Relaxed structures: RuAl(110) on NaF(001) (rock salt structure)

The metal film is strained to fit the substrate, and the learned potential PET-MAD placed it. DFT then relaxed the substrate's upper half and the film's two nearest planes, with the rest of the film rigid.

The interface (20 Al, 24 F, 24 Na and 20 Ru atoms), relaxed in r2SCAN+rVV10:
88
Lattice="3.2319 6.4639 0 -6.4639 6.4639 0 0 0 27.2668" pbc="T T F"
Na 0.001 3.228 5.533
F -1.614 4.845 5.5
F 1.618 4.845 5.5
Na -3.231 6.46 5.533
Na 0.001 6.46 5.533
F -4.846 8.077 5.5
F -1.614 8.077 5.5
F 1.618 8.077 5.5
Na -3.231 9.692 5.533
Na 0.001 9.692 5.533
F -1.614 11.309 5.5
Na -3.231 12.924 5.533
F 0 0 7.819
Na -1.616 1.616 7.819
F -3.232 3.232 7.819
F 0 3.232 7.819
Na -4.848 4.848 7.819
Na -1.616 4.848 7.819
Na 1.616 4.848 7.819
F -3.232 6.464 7.819
F 0 6.464 7.819
Na -4.848 8.08 7.819
Na -1.616 8.08 7.819
F -3.232 9.696 7.819
Na -0.002 3.231 10.035
F -1.591 1.633 10.134
Na -3.236 3.237 10.088
F -1.581 4.821 10.136
F 1.584 4.833 10.135
F -4.851 4.852 10.08
Na -6.459 6.459 10.105
Na -3.234 6.466 10.091
Na -0.004 6.472 10.1
F -4.881 8.112 10.13
F -1.611 8.075 10.085
Na -3.229 9.693 10.087
F 0.009 0.057 12.327
F -3.2 3.214 12.301
F -3.232 6.466 12.3
F -3.266 9.714 12.299
Na 1.682 4.91 12.437
F -0.007 6.404 12.398
Na 1.554 8.018 12.441
Na -1.628 8.101 12.389
Na -1.608 11.297 12.382
Na -1.678 4.9 12.473
Na -4.793 8.03 12.468
F -0.007 3.241 13.181
Al -0.013 3.261 15.074
Ru -0.333 0.684 15.485
Ru -2.311 4.527 15.549
Ru 0.304 5.842 15.466
Al -4.545 5.875 15.538
Al -1.949 7.108 15.54
Al 0.624 8.411 15.525
Ru -4.18 8.457 15.549
Ru -1.634 9.725 15.525
Al -3.89 11.042 15.528
Ru -1.273 2.632 17.555
Al -3.57 3.902 17.633
Ru 1.24 3.892 17.554
Al -0.982 5.216 17.602
Ru -3.247 6.493 17.623
Al 1.598 6.492 17.594
Al -5.511 7.771 17.608
Ru -0.657 7.79 17.618
Al -2.925 9.085 17.634
Ru -2.606 11.66 17.618
Ru -0.339 0.675 19.696
Al -0.015 3.261 19.696
Ru -2.278 4.554 19.696
Al -4.54 5.847 19.696
Ru 0.308 5.846 19.696
Al -1.954 7.139 19.696
Ru -4.217 8.432 19.696
Al 0.631 8.432 19.696
Ru -1.631 9.725 19.696
Al -3.894 11.018 19.696
Ru -1.308 2.615 21.801
Al -3.57 3.907 21.801
Ru 1.277 3.907 21.801
Al -0.985 5.2 21.801
Ru -3.247 6.493 21.801
Al 1.601 6.493 21.801
Al -5.51 7.786 21.801
Ru -0.662 7.786 21.801
Al -2.924 9.078 21.801
Ru -2.601 11.664 21.801

The substrate's slab alone (24 F and 24 Na atoms), relaxed in r2SCAN+rVV10:
48
Lattice="3.2319 6.4639 0 -6.4639 6.4639 0 0 0 27.2668" pbc="T T F"
Na 0.001 3.228 5.533
F -1.614 4.845 5.5
F 1.618 4.845 5.5
Na -3.231 6.46 5.533
Na 0.001 6.46 5.533
F -4.846 8.077 5.5
F -1.614 8.077 5.5
F 1.618 8.077 5.5
Na -3.231 9.692 5.533
Na 0.001 9.692 5.533
F -1.614 11.309 5.5
Na -3.231 12.924 5.533
F 0 0 7.819
Na -1.616 1.616 7.819
F -3.232 3.232 7.819
F 0 3.232 7.819
Na -4.848 4.848 7.819
Na -1.616 4.848 7.819
Na 1.616 4.848 7.819
F -3.232 6.464 7.819
F 0 6.464 7.819
Na -4.848 8.08 7.819
Na -1.616 8.08 7.819
F -3.232 9.696 7.819
Na 0 0 10.105
F -1.616 1.616 10.105
Na -3.232 3.232 10.105
Na 0 3.232 10.105
F -4.848 4.848 10.105
F -1.616 4.848 10.105
F 1.616 4.848 10.105
Na -3.232 6.464 10.105
Na 0 6.464 10.105
F -4.848 8.08 10.105
F -1.616 8.08 10.105
Na -3.232 9.696 10.105
F 0 0.001 12.426
Na -1.616 1.617 12.388
F -3.232 3.233 12.426
F 0 3.233 12.426
Na -4.848 4.849 12.388
Na -1.616 4.849 12.388
Na 1.616 4.849 12.388
F -3.232 6.465 12.426
F 0 6.465 12.426
Na -4.848 8.081 12.388
Na -1.616 8.081 12.388
F -3.232 9.697 12.426

The strained film alone (20 Al and 20 Ru atoms), relaxed in r2SCAN+rVV10:
40
Lattice="3.2319 6.4639 0 -6.4639 6.4639 0 0 0 27.2668" pbc="T T F"
Ru -0.332 0.69 14.745
Al -0.008 3.276 14.733
Ru -2.271 4.568 14.745
Al -4.533 5.861 14.733
Ru 0.315 5.861 14.745
Al -1.947 7.154 14.733
Ru -4.21 8.447 14.745
Al 0.638 8.447 14.733
Ru -1.624 9.739 14.745
Al -3.887 11.032 14.733
Ru -1.301 2.629 16.841
Al -3.563 3.922 16.846
Ru 1.284 3.922 16.841
Al -0.978 5.214 16.846
Ru -3.24 6.507 16.841
Al 1.608 6.507 16.846
Al -5.503 7.8 16.846
Ru -0.655 7.8 16.841
Al -2.917 9.093 16.846
Ru -2.594 11.678 16.841
Ru -0.332 0.69 18.936
Al -0.008 3.276 18.936
Ru -2.271 4.568 18.936
Al -4.533 5.861 18.936
Ru 0.315 5.861 18.936
Al -1.948 7.154 18.936
Ru -4.21 8.447 18.936
Al 0.638 8.447 18.936
Ru -1.624 9.739 18.936
Al -3.887 11.032 18.936
Ru -1.301 2.629 21.041
Al -3.564 3.922 21.041
Ru 1.284 3.922 21.041
Al -0.978 5.215 21.041
Ru -3.24 6.508 21.041
Al 1.608 6.508 21.041
Al -5.503 7.8 21.041
Ru -0.655 7.8 21.041
Al -2.917 9.093 21.041
Ru -2.594 11.679 21.041
